Relaxed structures: I4/mcm W5Si3(110) on Fm-3m Ca(110)

4 cells of W5Si3(110) on 6 of Ca(110), with [001] along [1-1-1]; the film is strained by +0.3% and −2.3% in the plane and +0.9% along its normal. The learned potential PET-MAD placed the film on the substrate, for up to three pairs of terminations. DFT then relaxed up to 6 Å on each side of the interface, with the rest of the substrate held and the rest of the film rigid, and the same atoms of each slab alone.

The interface (36 Ca, 48 Si and 80 W atoms), relaxed in r2SCAN+rVV10:
164
Lattice="7.8559 5.555 0 -7.8559 11.11 0 0 0 38.4" pbc="T T F"
Ca 1.958 2.772 7.111
Ca -1.97 8.327 7.111
Ca 1.958 8.327 7.111
Ca 5.886 8.327 7.111
Ca -1.97 13.882 7.111
Ca 1.958 13.882 7.111
Ca -0.001 5.55 9.003
Ca 3.927 5.55 9.003
Ca -3.929 11.104 9.003
Ca -0.001 11.104 9.003
Ca 3.927 11.104 9.003
Ca -0.001 16.66 9.003
Ca -1.958 2.778 10.937
Ca 1.97 2.779 10.937
Ca -5.886 8.334 10.937
Ca -1.958 8.334 10.937
Ca 1.97 8.334 10.937
Ca -1.958 13.889 10.937
Ca -0.149 11.242 12.612
Ca 0.011 5.439 12.823
Ca 3.971 5.557 12.81
Ca 3.732 11.164 12.845
Ca -7.832 11.104 12.882
Ca -4.009 11.093 13.081
Ca 1.208 8.477 14.38
Ca 1.002 13.435 15.224
Ca -2.166 3.56 15.283
Ca 1.755 2.933 15.497
Ca -2.477 14.089 15.832
Ca -3.18 7.636 15.952
Ca -1.405 10.633 15.981
Ca 3.286 6.159 16.103
Ca 6.895 6.147 16.236
Ca -0.139 6.375 16.541
Ca 2.638 10.453 16.535
Ca -5.625 10.592 16.533
Si -0.29 14.927 17.617
Si -2.427 5.296 17.675
Si 1.704 8.126 17.665
Si -4.105 12.516 17.668
W 1.449 2.106 18.746
Si 2.6 4.624 18.672
Si -3.261 8.894 18.728
W -0.515 9.121 18.747
Si 0.629 11.611 18.672
Si -1.32 1.91 18.768
W -0.144 4.301 18.783
W 5.357 4.966 18.776
W -5.992 8.509 18.796
W -4.442 6.403 18.891
W 3.852 7.185 18.857
W -2.11 11.341 18.854
W 1.224 6.581 19.635
W -1.836 6.903 19.611
W -7.732 11.037 19.579
W 5.13 9.394 19.71
W 2.052 9.689 19.701
W -4.676 10.824 19.665
W -0.745 13.536 19.682
W -3.801 13.891 19.711
Si 1.997 1.422 21.089
W -0.312 2.58 21.109
W 1.652 3.99 21.076
Si -0.678 5.174 21.081
W 3.604 5.368 21.101
Si -3.903 5.557 21.144
W 5.586 6.755 21.135
Si 3.239 7.942 21.122
W -4.234 8.146 21.115
Si 0.037 8.335 21.063
Si -6.554 9.356 21.091
W -2.277 9.526 21.116
W -0.309 10.927 21.106
Si -2.637 12.121 21.12
W 1.628 12.322 21.105
Si -1.901 15.309 21.089
W 1.239 6.621 22.435
W -1.876 6.9 22.432
W 2.035 9.668 22.448
W -4.641 10.796 22.431
W -7.77 11.066 22.432
W -0.716 13.574 22.446
W -2.672 3.836 22.451
W -3.845 13.846 22.457
Si -1.287 1.899 23.415
Si 2.621 4.675 23.392
Si -3.26 8.846 23.408
Si 0.663 11.621 23.403
W 1.456 2.177 23.498
W -0.12 4.398 23.497
W 5.384 4.954 23.498
W -4.436 6.343 23.498
W 3.808 7.175 23.497
W -6.012 8.564 23.497
W -0.508 9.12 23.498
W -2.084 11.341 23.497
Si -2.279 5.369 24.512
Si -0.315 6.758 24.51
Si 1.649 8.147 24.512
Si 3.613 9.536 24.51
Si -6.207 10.924 24.51
Si -4.243 12.313 24.512
Si -2.279 13.702 24.51
Si -0.315 15.091 24.512
W -0.51 0.785 25.527
W -2.083 3.011 25.527
W 3.418 3.563 25.527
W 1.845 5.789 25.527
W -2.474 7.729 25.527
W -4.047 9.955 25.527
W 1.454 10.506 25.527
W -0.119 12.732 25.527
Si 0.666 3.287 25.633
Si 4.594 6.065 25.633
Si -5.226 7.453 25.633
Si -1.298 10.231 25.633
W -0.718 5.245 26.56
W -3.841 5.497 26.561
W 3.21 8.022 26.56
W 0.087 8.275 26.561
W -6.61 9.411 26.56
W -2.682 12.188 26.56
W -5.805 12.441 26.561
W -1.877 15.219 26.561
W -0.311 2.59 27.909
Si -2.652 3.771 27.919
W 1.642 3.979 27.91
W 3.617 5.368 27.909
Si 1.276 6.548 27.919
W 5.57 6.757 27.91
Si -1.912 6.967 27.919
W -4.25 8.146 27.91
W -2.275 9.534 27.909
Si 2.016 9.744 27.919
Si -4.616 10.714 27.919
W -0.322 10.923 27.91
Si -7.804 11.133 27.919
W 1.653 12.311 27.909
Si -0.688 13.492 27.919
Si -3.876 13.911 27.919
W -0.76 5.182 29.325
W -3.798 5.557 29.326
W 3.168 7.959 29.325
W 0.13 8.334 29.326
W -2.724 12.126 29.325
W -5.762 12.501 29.326
W 1.204 14.903 29.325
W -1.834 15.278 29.326
W -0.465 0.791 30.234
W -2.123 3.005 30.234
W 3.463 3.568 30.234
W 1.805 5.783 30.234
W -2.429 7.735 30.234
W -4.087 9.949 30.234
W 1.499 10.512 30.234
W -0.159 12.726 30.234
Si 0.667 3.286 30.348
Si 4.595 6.064 30.348
Si -5.225 7.453 30.348
Si -1.297 10.23 30.348
Si -0.316 6.754 31.311
Si 3.612 9.531 31.311
Si -6.208 10.92 31.311
Si -2.28 13.698 31.311

The strained slab of I4/mcm W5Si3(110) alone (48 Si and 80 W atoms), relaxed in r2SCAN+rVV10:
128
Lattice="7.8559 5.555 0 -7.8559 11.11 0 0 0 26.88" pbc="T T F"
Si -2.283 5.379 6.663
Si 1.645 8.157 6.663
Si -4.247 12.323 6.663
Si -0.319 15.101 6.663
Si -1.3 1.908 7.56
Si 2.628 4.685 7.56
Si -3.264 8.851 7.56
Si 0.664 11.629 7.56
W 1.499 2.179 7.748
W -0.173 4.413 7.748
W 5.427 4.956 7.748
W -4.393 6.345 7.748
W 3.755 7.19 7.748
W -6.065 8.579 7.748
W -0.465 9.122 7.748
W -2.137 11.356 7.748
W 1.162 6.598 8.62
W -1.8 6.937 8.62
W 5.09 9.376 8.62
W 2.128 9.715 8.62
W -4.73 10.765 8.62
W -7.692 11.104 8.62
W -0.802 13.542 8.62
W -3.764 13.881 8.62
Si 2.01 1.433 10.043
W -0.327 2.597 10.017
W 1.654 3.996 10.016
Si 5.938 4.211 10.043
Si -0.684 5.159 10.042
W 3.601 5.374 10.017
Si -3.882 5.599 10.043
W 5.582 6.773 10.016
Si 3.243 7.936 10.042
W -4.238 8.162 10.016
Si 0.046 8.377 10.043
Si -6.576 9.325 10.042
W -2.291 9.54 10.017
W -0.31 10.939 10.016
Si -2.648 12.102 10.042
W 1.637 12.318 10.017
W -2.684 3.856 11.368
W 1.244 6.633 11.368
W -1.881 6.902 11.368
W 2.047 9.68 11.368
W -4.648 10.799 11.368
W -7.773 11.069 11.368
W -0.72 13.577 11.368
W -3.845 13.846 11.368
Si -1.301 1.907 12.321
Si 2.627 4.685 12.321
Si -3.265 8.851 12.321
Si 0.663 11.629 12.321
W 1.451 2.186 12.424
W -0.125 4.407 12.423
W 5.379 4.963 12.424
W -4.441 6.352 12.424
W 3.803 7.184 12.423
W -6.017 8.573 12.423
W -0.513 9.13 12.424
W -2.089 11.351 12.423
Si -2.283 5.378 13.438
Si -0.319 6.767 13.436
Si 1.645 8.156 13.438
Si 3.609 9.544 13.436
Si -6.211 10.933 13.436
Si -4.247 12.322 13.438
Si -2.283 13.711 13.436
Si -0.319 15.1 13.438
W -0.514 0.794 14.453
W -2.087 3.02 14.453
W 3.414 3.571 14.453
W 1.841 5.798 14.453
W -2.478 7.738 14.453
W -4.051 9.964 14.453
W 1.45 10.515 14.453
W -0.123 12.741 14.453
Si 0.662 3.296 14.559
Si 4.589 6.074 14.559
Si -5.23 7.462 14.559
Si -1.302 10.24 14.559
W -0.723 5.254 15.486
W -3.846 5.506 15.488
W 3.205 8.031 15.486
W 0.082 8.284 15.488
W -6.615 9.42 15.486
W -2.687 12.197 15.486
W -5.81 12.45 15.488
W -1.882 15.227 15.488
W -0.315 2.599 16.835
Si -2.657 3.78 16.846
W 1.637 3.988 16.836
W 3.613 5.377 16.835
Si 1.271 6.557 16.846
W 5.565 6.766 16.836
Si -1.916 6.976 16.845
W -4.255 8.155 16.836
W -2.279 9.543 16.835
Si 2.012 9.753 16.845
Si -4.62 10.723 16.846
W -0.327 10.932 16.836
Si -7.808 11.142 16.845
W 1.649 12.32 16.835
Si -0.693 13.501 16.846
Si -3.88 13.92 16.845
W -0.764 5.191 18.251
W -3.802 5.566 18.252
W 3.164 7.968 18.251
W 0.126 8.343 18.252
W -2.728 12.135 18.251
W -5.766 12.509 18.252
W 1.2 14.912 18.251
W -1.838 15.287 18.252
W -0.469 0.8 19.161
W -2.127 3.014 19.16
W 3.458 3.577 19.161
W 1.801 5.792 19.16
W -2.433 7.744 19.161
W -4.091 9.958 19.16
W 1.494 10.521 19.161
W -0.163 12.735 19.16
Si 0.663 3.295 19.274
Si 4.591 6.073 19.274
Si -5.229 7.462 19.274
Si -1.301 10.239 19.274
Si -0.321 6.763 20.238
Si 3.607 9.54 20.238
Si -6.213 10.929 20.238
Si -2.285 13.707 20.238

The interface (36 Ca, 48 Si and 80 W atoms), relaxed in r2SCAN+rVV10:
164
Lattice="7.8559 5.555 0 -7.8559 11.11 0 0 0 38.4" pbc="T T F"
Ca 1.958 2.772 7.129
Ca -1.97 8.327 7.129
Ca 1.958 8.327 7.129
Ca 5.886 8.327 7.129
Ca -1.97 13.882 7.129
Ca 1.958 13.882 7.129
Ca -0.001 5.55 9.02
Ca 3.927 5.55 9.02
Ca -3.929 11.104 9.02
Ca -0.001 11.104 9.02
Ca 3.927 11.104 9.02
Ca -0.001 16.66 9.02
Ca -1.958 2.778 10.955
Ca 1.97 2.779 10.955
Ca -5.886 8.334 10.955
Ca -1.958 8.334 10.955
Ca 1.97 8.334 10.955
Ca -1.958 13.889 10.955
Ca -3.723 5.303 12.859
Ca -3.69 11.566 12.935
Ca -0.15 16.47 12.924
Ca 3.826 5.725 12.998
Ca 0.072 5.433 13.099
Ca 0.231 11.232 13.08
Ca -5.037 8.712 14.036
Ca -1.393 8.142 15.507
Ca 1.291 1.732 15.631
Ca -2.886 14.401 15.553
Ca 2.203 8.445 16.097
Ca 3.302 11.777 16.1
Ca 5.489 6.857 16.41
Ca -1.546 4.559 16.644
Ca 1.794 5.09 16.674
Ca -0.432 11.576 16.693
Ca 0.595 14.785 16.651
Ca -3.759 10.862 16.752
Si 2.942 2.588 18.493
Si 6.864 5.364 18.636
Si -2.943 6.764 18.588
W -0.215 7.063 18.648
Si 0.957 9.554 18.625
W 0.169 2.321 18.658
W 4.17 5.033 18.714
W -1.736 9.208 18.703
W 3.69 9.851 18.703
W -2.162 13.99 18.683
W -6.172 11.282 18.754
W 2.123 12.009 18.777
W 5.449 7.402 19.54
W 2.381 7.503 19.462
W -4.394 8.781 19.496
W 1.514 4.549 19.623
W -1.539 4.79 19.636
W -3.516 11.743 19.637
W 0.4 14.459 19.622
W -0.484 11.508 19.658
W -0.021 0.495 21.01
W 1.958 1.898 20.966
Si -0.362 3.042 20.998
W 3.884 3.299 20.966
W 5.86 4.704 21.006
Si 3.561 5.88 20.985
W -3.943 6.068 20.995
Si 0.336 6.304 20.98
W -1.995 7.444 20.98
W -0.014 8.841 20.998
Si 4.229 9.046 20.993
Si -2.355 9.987 21
W 1.938 10.212 21.018
Si -5.563 10.421 21.006
Si 1.617 12.795 21.044
Si -1.658 13.256 21.02
W 1.536 4.55 22.308
W -1.583 4.803 22.309
W 5.471 7.333 22.303
W 2.337 7.584 22.302
W -4.348 8.706 22.316
W -0.425 11.484 22.322
W -3.551 11.752 22.317
W 0.368 14.529 22.323
Si 2.922 2.598 23.277
Si 6.846 5.375 23.297
Si -2.966 6.761 23.286
Si 0.955 9.525 23.298
W 0.176 2.32 23.394
W 4.096 5.096 23.375
W -0.217 7.028 23.384
W -1.795 9.259 23.384
W 3.715 9.81 23.386
W -6.109 11.208 23.379
W 2.136 12.033 23.404
W -2.191 13.98 23.4
Si -1.988 3.288 24.395
Si -0.024 4.676 24.397
Si 1.94 6.065 24.395
Si 3.904 7.454 24.397
Si -5.916 8.842 24.397
Si -3.952 10.232 24.395
Si -1.988 11.62 24.397
Si -0.024 13.009 24.395
W 2.136 3.706 25.412
W -2.182 5.647 25.411
W 6.064 6.483 25.412
W -3.756 7.872 25.412
W 1.746 8.425 25.411
W 0.172 10.65 25.412
W -4.146 12.591 25.411
W -0.218 15.368 25.411
Si 0.958 1.203 25.517
Si 4.886 3.98 25.517
Si -1.006 8.146 25.517
Si 2.922 10.924 25.517
W -0.425 3.161 26.445
W 3.503 5.939 26.445
W 0.38 6.189 26.442
W 4.308 8.966 26.442
W -2.389 10.105 26.445
W -5.512 10.355 26.442
W 1.539 12.883 26.445
W -1.584 13.132 26.442
W -0.026 0.51 27.787
W 1.938 1.895 27.786
W 3.902 3.287 27.787
Si 1.586 4.476 27.819
W 5.866 4.672 27.786
Si -1.636 4.872 27.82
W -3.954 6.061 27.786
Si 5.514 7.253 27.819
W -1.99 7.454 27.787
Si 2.292 7.649 27.82
Si -4.306 8.642 27.819
W -0.026 8.839 27.786
W 1.938 10.231 27.787
Si -0.378 11.42 27.819
Si -3.6 11.816 27.82
Si 0.328 14.593 27.82
W -0.4 3.122 29.211
W 3.528 5.899 29.211
W 0.351 6.23 29.216
W 4.279 9.008 29.216
W -2.364 10.065 29.211
W -5.541 10.396 29.216
W 1.564 12.843 29.211
W -1.613 13.174 29.216
Si 0.956 1.206 30.191
W 2.133 3.705 30.163
Si 4.884 3.983 30.191
W -2.183 5.645 30.167
W 6.061 6.482 30.163
W -3.759 7.871 30.163
Si -1.008 8.149 30.191
W 1.745 8.423 30.167
W 0.169 10.649 30.163
Si 2.92 10.927 30.191
W -4.147 12.589 30.167
W -0.219 15.367 30.167
Si -1.992 3.282 31.294
Si -0.028 4.673 31.295
Si 1.936 6.059 31.294
Si 3.9 7.451 31.295
Si -5.92 8.84 31.295
Si -3.956 10.226 31.294
Si -1.992 11.617 31.295
Si -0.028 13.003 31.294

The strained slab of I4/mcm W5Si3(110) alone (48 Si and 80 W atoms), relaxed in r2SCAN+rVV10:
128
Lattice="7.8559 5.555 0 -7.8559 11.11 0 0 0 25.92" pbc="T T F"
Si 2.912 2.597 6.538
Si 6.84 5.374 6.538
Si -2.979 6.763 6.538
Si 0.948 9.541 6.538
W 0.203 2.262 6.813
W 4.131 5.039 6.813
W -0.271 7.099 6.814
W -1.761 9.206 6.813
W 3.657 9.876 6.814
W -6.163 11.265 6.814
W 2.167 11.983 6.813
W -2.235 14.042 6.814
W 1.497 4.599 7.61
W -1.564 4.761 7.61
W 5.425 7.376 7.61
W 2.364 7.538 7.61
W -4.395 8.765 7.61
W -0.467 11.543 7.61
W -3.528 11.704 7.61
W 0.4 14.482 7.61
W -0.041 0.509 9.033
W 1.937 1.907 9.033
W 3.887 3.286 9.033
W 5.865 4.685 9.033
W -3.955 6.073 9.033
W -2.005 7.452 9.033
W -0.027 8.851 9.033
W 1.923 10.23 9.033
Si -0.38 3.086 9.057
Si 3.548 5.864 9.057
Si 0.313 6.273 9.057
Si 4.241 9.05 9.057
Si -2.344 10.03 9.057
Si -5.579 10.439 9.057
Si 1.584 12.808 9.057
Si -1.651 13.217 9.057
W 1.532 4.548 10.371
W -1.6 4.812 10.37
W 5.46 7.326 10.371
W 2.328 7.589 10.37
W -4.36 8.714 10.371
W -0.432 11.492 10.371
W -3.564 11.755 10.37
W 0.364 14.533 10.37
Si 2.912 2.597 11.337
Si 6.84 5.374 11.337
Si -2.98 6.763 11.337
Si 0.948 9.541 11.337
W 0.161 2.321 11.428
W 4.089 5.099 11.428
W -0.229 7.039 11.426
W -1.803 9.265 11.428
W 3.699 9.817 11.426
W -6.121 11.205 11.426
W 2.125 12.042 11.428
W -2.193 13.983 11.426
Si -1.998 3.292 12.444
Si -0.034 4.68 12.446
Si 1.93 6.069 12.444
Si 3.894 7.458 12.446
Si -5.926 8.846 12.446
Si -3.962 10.236 12.444
Si -1.998 11.624 12.446
Si -0.034 13.013 12.444
W 2.125 3.71 13.461
W -2.192 5.651 13.461
W 6.053 6.487 13.461
W -3.767 7.876 13.461
W 1.736 8.429 13.461
W 0.161 10.654 13.461
W -4.156 12.595 13.461
W -0.228 15.372 13.461
Si 0.948 1.207 13.566
Si 4.876 3.984 13.566
Si -1.016 8.151 13.566
Si 2.912 10.928 13.566
W -0.435 3.165 14.495
W 3.493 5.943 14.495
W 0.369 6.193 14.492
W 4.297 8.97 14.492
W -2.399 10.109 14.495
W -5.523 10.359 14.492
W 1.529 12.887 14.495
W -1.595 13.136 14.492
W -0.036 0.514 15.837
W 1.928 1.899 15.836
W 3.892 3.291 15.837
W 5.856 4.676 15.836
W -3.964 6.065 15.836
W -2 7.458 15.837
W -0.036 8.843 15.836
W 1.928 10.235 15.837
Si 1.575 4.48 15.868
Si -1.646 4.876 15.869
Si 5.503 7.257 15.868
Si 2.282 7.654 15.869
Si -4.317 8.646 15.868
Si -0.389 11.424 15.868
Si -3.61 11.82 15.869
Si 0.318 14.597 15.869
W -0.411 3.126 17.261
W 3.517 5.903 17.261
W 0.341 6.234 17.265
W 4.269 9.012 17.265
W -2.375 10.069 17.261
W -5.551 10.4 17.265
W 1.553 12.847 17.261
W -1.623 13.178 17.265
Si 0.945 1.21 18.241
W 2.123 3.709 18.213
Si 4.873 3.987 18.241
W -2.193 5.649 18.216
W 6.051 6.486 18.213
W -3.769 7.875 18.213
Si -1.019 8.153 18.241
W 1.735 8.427 18.216
W 0.159 10.653 18.213
Si 2.909 10.931 18.241
W -4.157 12.593 18.216
W -0.229 15.371 18.216
Si -2.002 3.286 19.344
Si -0.038 4.678 19.345
Si 1.926 6.064 19.344
Si 3.89 7.455 19.345
Si -5.93 8.844 19.345
Si -3.966 10.23 19.344
Si -2.002 11.621 19.345
Si -0.038 13.007 19.344

The interface (36 Ca, 48 Si and 80 W atoms), relaxed in r2SCAN+rVV10:
164
Lattice="7.8559 5.555 0 -7.8559 11.11 0 0 0 38.4" pbc="T T F"
Ca 1.958 2.772 7.229
Ca -1.97 8.327 7.229
Ca 1.958 8.327 7.229
Ca 5.886 8.327 7.229
Ca -1.97 13.882 7.229
Ca 1.958 13.882 7.229
Ca -0.001 5.55 9.12
Ca 3.927 5.55 9.12
Ca -3.929 11.104 9.12
Ca -0.001 11.104 9.12
Ca 3.927 11.104 9.12
Ca -0.001 16.66 9.12
Ca -1.958 2.778 11.054
Ca 1.97 2.779 11.054
Ca -5.886 8.334 11.054
Ca -1.958 8.334 11.054
Ca 1.97 8.334 11.054
Ca -1.958 13.889 11.054
Ca 0.034 0.181 12.892
Ca 3.714 11.018 12.855
Ca -0.151 5.282 13.237
Ca -0.155 10.94 13.16
Ca -3.884 11.106 13.167
Ca 3.91 5.809 13.277
Ca 1.563 13.88 14.094
Ca 2.488 2.841 15.507
Ca -2.835 7.599 15.56
Ca 0.942 8.193 15.561
Ca -1.687 14.234 15.76
Ca 4.245 9.48 16.076
Ca 6.924 6.851 16.164
Ca -5.45 10.498 16.608
Ca -0.437 5.052 16.989
Ca 3.706 5.795 17.042
Ca -1.61 10.566 16.966
Ca 1.697 12.305 16.994
Si 4.424 3.186 18.28
Si 6.368 4.672 18.325
Si -3.389 6.023 18.272
Si -1.454 7.513 18.284
Si 2.418 1.867 18.368
Si 0.51 8.862 18.414
Si 2.543 10.063 18.411
Si 0.493 0.469 18.486
W 2.223 4.269 19.54
W 6.167 7.039 19.54
W -3.655 8.459 19.468
W 4.682 9.205 19.533
W -1.251 13.37 19.511
Si -0.475 3.934 19.606
W 0.729 6.46 19.561
Si 3.426 6.782 19.637
W -5.198 10.629 19.636
Si -2.502 10.931 19.625
W 0.279 11.223 19.588
Si 1.474 13.731 19.559
W 0.885 2.018 20.533
W 4.799 4.789 20.465
W -1.861 5.925 20.465
W 2.064 8.707 20.547
W -1.092 8.967 20.488
W 2.861 11.754 20.457
W -3.838 12.884 20.507
W 0.066 15.62 20.528
W -1.471 3.281 21.93
Si 2.796 3.494 21.901
W 0.485 4.672 21.928
W 2.453 6.06 21.935
Si 6.712 6.258 21.903
Si 0.131 7.242 21.9
W 4.416 7.448 21.933
Si -3.103 7.653 21.86
W -5.409 8.83 21.922
Si 4.08 10.03 21.884
W -3.44 10.223 21.938
Si 0.831 10.433 21.92
Si -5.757 11.411 21.936
W -1.479 11.611 21.927
W 0.492 13 21.917
Si -1.832 14.183 21.882
W -1.886 5.941 23.244
W 2.864 11.74 23.245
W 0.892 2.015 23.275
W 4.814 4.79 23.259
W 2.043 8.719 23.269
W -1.078 8.951 23.256
W -3.843 12.884 23.261
W 0.071 15.654 23.265
Si -0.497 3.973 24.212
Si 3.431 6.751 24.212
Si -2.461 10.917 24.212
Si 1.467 13.695 24.212
W 2.257 4.253 24.318
W 0.681 6.474 24.316
W 6.185 7.031 24.318
W -3.635 8.42 24.318
W 4.609 9.252 24.316
W -5.211 10.641 24.316
W 0.293 11.197 24.318
W -1.283 13.418 24.316
Si 0.486 0.502 25.332
Si 2.45 1.891 25.33
Si 4.414 3.28 25.332
Si 6.378 4.668 25.33
Si -3.442 6.057 25.33
Si -1.478 7.446 25.332
Si 0.486 8.835 25.33
Si 2.45 10.223 25.332
W 0.291 2.863 26.343
W -1.28 5.088 26.343
W 4.219 5.641 26.343
W 2.648 7.865 26.343
W -1.673 9.807 26.343
W -3.244 12.032 26.343
W 2.255 12.584 26.343
W 0.684 14.809 26.343
Si 1.466 5.365 26.433
Si 5.394 8.142 26.433
Si -4.426 9.531 26.433
Si -0.498 12.309 26.433
W 2.847 3.416 27.388
W 6.775 6.194 27.388
W 0.089 7.315 27.389
W -3.045 7.582 27.388
W 4.017 10.093 27.389
W 0.883 10.36 27.388
W -5.803 11.481 27.389
W -1.875 14.259 27.389
Si 0.847 2.071 28.722
W -1.486 3.276 28.733
W 0.492 4.673 28.73
Si 4.775 4.848 28.722
Si -1.846 5.878 28.722
W 2.442 6.053 28.733
W 4.42 7.45 28.73
Si 2.082 8.655 28.722
W -5.4 8.839 28.73
Si -1.117 9.014 28.722
W -3.45 10.22 28.733
W -1.472 11.617 28.73
Si 2.811 11.792 28.722
Si -3.81 12.822 28.722
W 0.478 12.997 28.733
Si 0.118 15.599 28.722
W 2.806 3.473 30.105
W 6.734 6.25 30.105
W 0.133 7.257 30.104
W -3.086 7.639 30.105
W 4.061 10.034 30.104
W 0.842 10.416 30.105
W -5.759 11.423 30.104
W -1.831 14.201 30.104
W 0.24 2.931 30.953
W -1.228 5.014 30.953
W 4.168 5.709 30.953
W 2.7 7.791 30.953
W -1.724 9.875 30.953
W -3.192 11.957 30.953
W 2.204 12.652 30.953
W 0.736 14.735 30.953
Si 1.465 5.362 31.203
Si 5.393 8.14 31.203
Si -4.427 9.529 31.203
Si -0.499 12.306 31.203

The strained slab of I4/mcm W5Si3(110) alone (48 Si and 80 W atoms), relaxed in r2SCAN+rVV10:
128
Lattice="7.8559 5.555 0 -7.8559 11.11 0 0 0 25.92" pbc="T T F"
Si 0.48 0.495 6.627
Si 2.444 1.883 6.627
Si 4.408 3.272 6.627
Si 6.372 4.661 6.627
Si -3.448 6.049 6.627
Si -1.484 7.438 6.627
Si 0.48 8.827 6.627
Si 2.444 10.216 6.627
Si -0.502 3.967 7.609
Si 3.426 6.744 7.609
Si -2.466 10.91 7.609
Si 1.462 13.688 7.609
W 2.241 4.253 7.737
W 0.682 6.457 7.737
W 6.169 7.03 7.737
W -3.651 8.419 7.737
W 4.61 9.235 7.737
W -5.21 10.624 7.737
W 0.277 11.197 7.737
W -1.282 13.401 7.737
W 0.861 2.039 8.687
W 4.789 4.816 8.687
W -1.865 5.894 8.687
W 2.062 8.672 8.687
W -1.103 8.982 8.687
W 2.825 11.76 8.687
W -3.83 12.838 8.687
W 0.098 15.616 8.687
W -1.478 3.276 10.057
Si 2.787 3.481 10.059
W 0.474 4.657 10.057
W 2.45 6.054 10.057
Si 6.715 6.259 10.059
Si 0.136 7.229 10.058
W 4.402 7.434 10.057
Si -3.105 7.648 10.059
W -5.418 8.823 10.057
Si 4.064 10.007 10.058
W -3.442 10.22 10.057
Si 0.823 10.425 10.059
Si -5.755 11.396 10.058
W -1.49 11.6 10.057
W 0.486 12.998 10.057
Si -1.828 14.173 10.058
W 0.886 2.004 11.409
W 4.814 4.782 11.409
W -1.89 5.929 11.409
W 2.038 8.707 11.409
W -1.078 8.948 11.409
W 2.85 11.726 11.409
W -3.854 12.873 11.409
W 0.074 15.65 11.409
Si -0.503 3.965 12.355
Si 3.425 6.743 12.355
Si -2.467 10.909 12.355
Si 1.461 13.687 12.355
W 2.25 4.245 12.461
W 0.674 6.466 12.459
W 6.178 7.023 12.461
W -3.642 8.412 12.461
W 4.602 9.244 12.459
W -5.218 10.633 12.459
W 0.286 11.189 12.461
W -1.29 13.41 12.459
Si 0.48 0.494 13.475
Si 2.444 1.883 13.473
Si 4.408 3.272 13.475
Si 6.372 4.66 13.473
Si -3.448 6.049 13.473
Si -1.484 7.438 13.475
Si 0.48 8.827 13.473
Si 2.444 10.215 13.475
W 0.285 2.855 14.486
W -1.287 5.08 14.487
W 4.213 5.633 14.486
W 2.642 7.857 14.487
W -1.679 9.799 14.486
W -3.25 12.024 14.487
W 2.249 12.576 14.486
W 0.677 14.801 14.487
Si 1.46 5.357 14.576
Si 5.388 8.134 14.576
Si -4.432 9.523 14.576
Si -0.504 12.3 14.576
W 2.84 3.408 15.532
W 6.768 6.185 15.532
W 0.082 7.307 15.532
W -3.051 7.574 15.532
W 4.01 10.085 15.532
W 0.876 10.352 15.532
W -5.81 11.473 15.532
W -1.882 14.251 15.532
Si 0.841 2.063 16.865
W -1.492 3.268 16.877
W 0.486 4.665 16.873
Si 4.768 4.84 16.865
Si -1.852 5.87 16.866
W 2.436 6.045 16.877
W 4.414 7.442 16.873
Si 2.076 8.647 16.866
W -5.406 8.831 16.873
Si -1.123 9.006 16.865
W -3.456 10.211 16.877
W -1.478 11.608 16.873
Si 2.805 11.784 16.865
Si -3.816 12.814 16.866
W 0.472 12.989 16.877
Si 0.112 15.591 16.866
W 2.8 3.465 18.248
W 6.728 6.242 18.248
W 0.127 7.249 18.247
W -3.092 7.631 18.248
W 4.055 10.026 18.247
W 0.836 10.408 18.248
W -5.765 11.415 18.247
W -1.837 14.193 18.247
W 0.234 2.923 19.097
W -1.234 5.006 19.097
W 4.162 5.701 19.097
W 2.694 7.783 19.097
W -1.73 9.867 19.097
W -3.198 11.949 19.097
W 2.198 12.644 19.097
W 0.73 14.727 19.097
Si 1.458 5.354 19.346
Si 5.386 8.132 19.346
Si -4.434 9.521 19.346
Si -0.506 12.298 19.346
